Relaxed crystal structures

V4CN (C2/m), relaxed in r2SCAN:
{"group": "C2/m", "cell": {"a": 10.191, "b": 2.869, "c": 4.97, "beta": 119.16}, "sites": [["V", "4i", 0.1266, 0, 0.7925], ["V", "4i", 0.3736, 0, 0.7053], ["C", "2a", 0, 0, 0], ["N", "2d", 0, 0.5, 0.5]]}
